Relaxed structures from a DFT study of CH3CO adsorbed on Co(0001)

They can include metastable forms and reference structures, such as a clean host or a free molecule. Learned potentials proposed many of the starting structures, and made any amorphous part.

A slab (C2Co64H3O, net moment 103.2 μB), relaxed in rev-vdW-DF2 with the first 32 atoms held:
70
Lattice="9.913 0 0 -4.9565 8.5849 0 0 0 22.5" pbc="T T F"
Co 0 1.431 6
Co 2.478 1.431 6
Co 4.957 1.431 6
Co 7.435 1.431 6
Co -1.239 3.577 6
Co 1.239 3.577 6
Co 3.717 3.577 6
Co 6.196 3.577 6
Co -2.478 5.723 6
Co 0 5.723 6
Co 2.478 5.723 6
Co 4.957 5.723 6
Co -3.717 7.87 6
Co -1.239 7.87 6
Co 1.239 7.87 6
Co 3.717 7.87 6
Co 1.239 0.715 8.001
Co 3.717 0.715 8.001
Co 6.196 0.715 8.001
Co 8.674 0.715 8.001
Co 0 2.862 8.001
Co 2.478 2.862 8.001
Co 4.957 2.862 8.001
Co 7.435 2.862 8.001
Co -1.239 5.008 8.001
Co 1.239 5.008 8.001
Co 3.717 5.008 8.001
Co 6.196 5.008 8.001
Co -2.478 7.154 8.001
Co 0 7.154 8.001
Co 2.478 7.154 8.001
Co 4.957 7.154 8.001
Co 2.483 1.432 10.022
Co 4.963 1.427 10.035
Co 7.447 1.421 10.049
Co -1.222 3.567 10.048
Co 1.241 3.564 10.043
Co 3.723 3.578 10.041
Co 6.199 3.574 10.036
Co -2.473 5.714 10.028
Co 0.005 5.718 10.035
Co 2.482 5.72 10.031
Co 4.957 5.72 10.04
Co -3.714 7.865 10.028
Co -1.233 7.867 10.031
Co 1.244 7.865 10.033
Co 0.008 1.425 10.073
Co 3.722 7.877 10.053
Co 1.291 0.678 12.026
Co 3.715 0.707 11.974
Co 6.185 0.705 11.973
Co 2.494 2.851 11.974
Co 4.948 2.856 11.981
Co 7.395 2.875 11.958
Co -1.243 5.02 11.969
Co 1.239 5.005 11.97
Co 3.707 5.01 11.98
Co 6.194 5.012 11.976
Co -2.466 7.145 11.962
Co 4.964 7.135 11.973
Co 0.006 7.152 11.973
Co 2.474 7.152 11.974
Co 8.659 0.698 12.08
Co -0.002 2.897 12.05
C 0.256 0.756 13.58
O -0.496 1.838 13.674
H -4.157 7.547 14.661
C -4.549 8.554 14.852
H 4.397 8.495 15.378
H 1.122 0.501 15.503

A slab (C2Co64H3O, net moment 103.2 μB), relaxed in rev-vdW-DF2 with the first 32 atoms held:
70
Lattice="9.913 0 0 -4.9565 8.5849 0 0 0 22.5" pbc="T T F"
Co 0 1.431 6
Co 2.478 1.431 6
Co 4.957 1.431 6
Co 7.435 1.431 6
Co -1.239 3.577 6
Co 1.239 3.577 6
Co 3.717 3.577 6
Co 6.196 3.577 6
Co -2.478 5.723 6
Co 0 5.723 6
Co 2.478 5.723 6
Co 4.957 5.723 6
Co -3.717 7.87 6
Co -1.239 7.87 6
Co 1.239 7.87 6
Co 3.717 7.87 6
Co 1.239 0.715 8.001
Co 3.717 0.715 8.001
Co 6.196 0.715 8.001
Co 8.674 0.715 8.001
Co 0 2.862 8.001
Co 2.478 2.862 8.001
Co 4.957 2.862 8.001
Co 7.435 2.862 8.001
Co -1.239 5.008 8.001
Co 1.239 5.008 8.001
Co 3.717 5.008 8.001
Co 6.196 5.008 8.001
Co -2.478 7.154 8.001
Co 0 7.154 8.001
Co 2.478 7.154 8.001
Co 4.957 7.154 8.001
Co 0.005 1.43 10.028
Co 2.489 1.431 10.028
Co 4.973 1.421 10.049
Co 1.243 3.578 10.04
Co 3.722 3.576 10.036
Co 6.21 3.571 10.049
Co -2.471 5.721 10.033
Co 0.005 5.722 10.031
Co 2.48 5.718 10.04
Co 4.963 5.719 10.035
Co -3.712 7.865 10.031
Co -1.232 7.867 10.035
Co 1.252 7.874 10.043
Co 3.718 7.864 10.021
Co 7.444 1.427 10.073
Co -1.243 3.569 10.053
Co 1.254 0.709 11.962
Co 3.706 0.712 11.969
Co 8.732 0.689 12.025
Co 0.021 2.865 11.973
Co 2.474 2.861 11.976
Co 4.925 2.889 11.958
Co -1.239 5.012 11.974
Co 1.232 5.016 11.98
Co 3.718 5.018 11.981
Co 6.199 5.022 11.974
Co 2.496 7.146 11.974
Co -2.473 7.15 11.973
Co 0.003 7.156 11.97
Co 4.963 7.16 11.974
Co 6.164 0.7 12.05
Co 7.442 2.883 12.079
C 8.148 1.542 13.581
O 6.835 1.656 13.675
H 0.062 1.961 14.663
C -1.007 1.801 14.853
H -1.436 2.669 15.38
H 8.798 0.916 15.504

A slab (C2Co64H3O, net moment 103.2 μB), relaxed in rev-vdW-DF2 with the first 32 atoms held:
70
Lattice="9.913 0 0 -4.9565 8.5849 0 0 0 22.5" pbc="T T F"
Co 0 1.431 6
Co 2.478 1.431 6
Co 4.957 1.431 6
Co 7.435 1.431 6
Co -1.239 3.577 6
Co 1.239 3.577 6
Co 3.717 3.577 6
Co 6.196 3.577 6
Co -2.478 5.723 6
Co 0 5.723 6
Co 2.478 5.723 6
Co 4.957 5.723 6
Co -3.717 7.87 6
Co -1.239 7.87 6
Co 1.239 7.87 6
Co 3.717 7.87 6
Co 1.239 0.715 8.001
Co 3.717 0.715 8.001
Co 6.196 0.715 8.001
Co 8.674 0.715 8.001
Co 0 2.862 8.001
Co 2.478 2.862 8.001
Co 4.957 2.862 8.001
Co 7.435 2.862 8.001
Co -1.239 5.008 8.001
Co 1.239 5.008 8.001
Co 3.717 5.008 8.001
Co 6.196 5.008 8.001
Co -2.478 7.154 8.001
Co 0 7.154 8.001
Co 2.478 7.154 8.001
Co 4.957 7.154 8.001
Co 2.483 1.433 10.022
Co 4.964 1.428 10.035
Co 7.448 1.422 10.05
Co -1.222 3.568 10.048
Co 1.242 3.564 10.043
Co 3.723 3.578 10.041
Co 6.199 3.575 10.036
Co -2.473 5.715 10.028
Co 0.006 5.718 10.034
Co 2.483 5.72 10.031
Co 4.957 5.72 10.04
Co -3.714 7.866 10.028
Co -1.232 7.867 10.031
Co 1.245 7.865 10.033
Co 0.008 1.425 10.073
Co 3.723 7.878 10.053
Co 1.292 0.681 12.026
Co 3.716 0.708 11.974
Co 6.186 0.706 11.974
Co -0.003 2.898 12.049
Co 2.494 2.851 11.974
Co 4.949 2.856 11.981
Co 7.396 2.876 11.959
Co -1.242 5.021 11.969
Co 1.239 5.005 11.97
Co 3.708 5.011 11.98
Co 6.194 5.012 11.976
Co -2.465 7.146 11.962
Co 4.964 7.135 11.973
Co 0.006 7.152 11.973
Co 2.475 7.153 11.974
Co 8.661 0.699 12.08
C 0.266 0.768 13.584
O -0.497 1.841 13.675
H -4.091 7.583 14.675
C -4.526 8.574 14.859
H 4.415 8.477 15.369
H 1.113 0.552 15.519

A slab (C2Co64H3O, net moment 103.1 μB), relaxed in rev-vdW-DF2 with the first 32 atoms held:
70
Lattice="9.913 0 0 -4.9565 8.5849 0 0 0 22.5" pbc="T T F"
Co 0 1.431 6
Co 2.478 1.431 6
Co 4.957 1.431 6
Co 7.435 1.431 6
Co -1.239 3.577 6
Co 1.239 3.577 6
Co 3.717 3.577 6
Co 6.196 3.577 6
Co -2.478 5.723 6
Co 0 5.723 6
Co 2.478 5.723 6
Co 4.957 5.723 6
Co -3.717 7.87 6
Co -1.239 7.87 6
Co 1.239 7.87 6
Co 3.717 7.87 6
Co 1.239 0.715 8.001
Co 3.717 0.715 8.001
Co 6.196 0.715 8.001
Co 8.674 0.715 8.001
Co 0 2.862 8.001
Co 2.478 2.862 8.001
Co 4.957 2.862 8.001
Co 7.435 2.862 8.001
Co -1.239 5.008 8.001
Co 1.239 5.008 8.001
Co 3.717 5.008 8.001
Co 6.196 5.008 8.001
Co -2.478 7.154 8.001
Co 0 7.154 8.001
Co 2.478 7.154 8.001
Co 4.957 7.154 8.001
Co 0.008 1.427 10.033
Co 2.484 1.423 10.034
Co 4.959 1.426 10.027
Co 7.444 1.425 10.031
Co -1.232 3.571 10.034
Co 3.727 3.583 10.048
Co 6.203 3.571 10.035
Co -2.471 5.716 10.032
Co 4.956 5.717 10.041
Co -3.708 7.861 10.04
Co -1.234 7.859 10.041
Co 1.245 7.86 10.029
Co 3.728 7.859 10.022
Co 1.245 3.583 10.051
Co 0.016 5.712 10.054
Co 2.485 5.72 10.076
Co 1.233 0.704 11.979
Co 3.725 0.704 11.974
Co 6.2 0.721 11.961
Co 8.673 0.708 11.971
Co -0.007 2.849 11.973
Co 2.478 2.813 11.957
Co 4.973 2.843 11.969
Co 7.441 2.858 11.974
Co -1.238 4.996 11.975
Co 6.2 5 11.97
Co -2.476 7.137 11.98
Co -0.01 7.163 11.974
Co 2.479 7.21 12.028
Co 4.961 7.161 11.973
Co 1.216 4.999 12.086
Co 3.755 4.979 12.053
C 2.036 6.266 13.579
O 2.589 5.069 13.672
H 0.792 7.66 14.671
C 1.452 6.804 14.855
H 0.905 6.008 15.386
H 2.285 7.138 15.498

A slab (C2Co64H3O, net moment 103.1 μB), relaxed in rev-vdW-DF2 with the first 32 atoms held:
70
Lattice="9.913 0 0 -4.9565 8.5849 0 0 0 22.5" pbc="T T F"
Co 0 1.431 6
Co 2.478 1.431 6
Co 4.957 1.431 6
Co 7.435 1.431 6
Co -1.239 3.577 6
Co 1.239 3.577 6
Co 3.717 3.577 6
Co 6.196 3.577 6
Co -2.478 5.723 6
Co 0 5.723 6
Co 2.478 5.723 6
Co 4.957 5.723 6
Co -3.717 7.87 6
Co -1.239 7.87 6
Co 1.239 7.87 6
Co 3.717 7.87 6
Co 1.239 0.715 8.001
Co 3.717 0.715 8.001
Co 6.196 0.715 8.001
Co 8.674 0.715 8.001
Co 0 2.862 8.001
Co 2.478 2.862 8.001
Co 4.957 2.862 8.001
Co 7.435 2.862 8.001
Co -1.239 5.008 8.001
Co 1.239 5.008 8.001
Co 3.717 5.008 8.001
Co 6.196 5.008 8.001
Co -2.478 7.154 8.001
Co 0 7.154 8.001
Co 2.478 7.154 8.001
Co 4.957 7.154 8.001
Co 0.009 1.425 10.036
Co 2.483 1.431 10.024
Co 4.965 1.424 10.032
Co 7.442 1.426 10.037
Co -1.232 3.574 10.038
Co 3.719 3.567 10.036
Co 6.203 3.572 10.037
Co -2.471 5.721 10.039
Co 2.473 5.711 10.045
Co 4.962 5.72 10.04
Co -3.712 7.862 10.04
Co -1.234 7.861 10.034
Co 1.245 7.865 10.035
Co 3.724 7.863 10.034
Co 1.257 3.579 10.064
Co 0.019 5.713 10.051
Co 1.245 0.705 11.97
Co 3.718 0.719 11.966
Co 6.199 0.717 11.976
Co 8.678 0.711 11.977
Co -0.005 2.841 11.966
Co 4.967 2.854 11.974
Co 7.435 2.855 11.979
Co -1.255 5.008 11.972
Co 3.744 5 11.964
Co 6.202 5.003 11.983
Co -2.474 7.155 11.983
Co -0.003 7.167 11.973
Co 2.486 7.165 11.966
Co 4.959 7.154 11.981
Co 2.488 2.847 12.075
Co 1.235 5.033 12.069
C 2.099 3.389 13.806
O 1.459 4.471 13.969
H 3.348 1.971 14.854
C 2.476 2.609 15.038
H 1.625 1.956 15.297
H 2.658 3.298 15.877
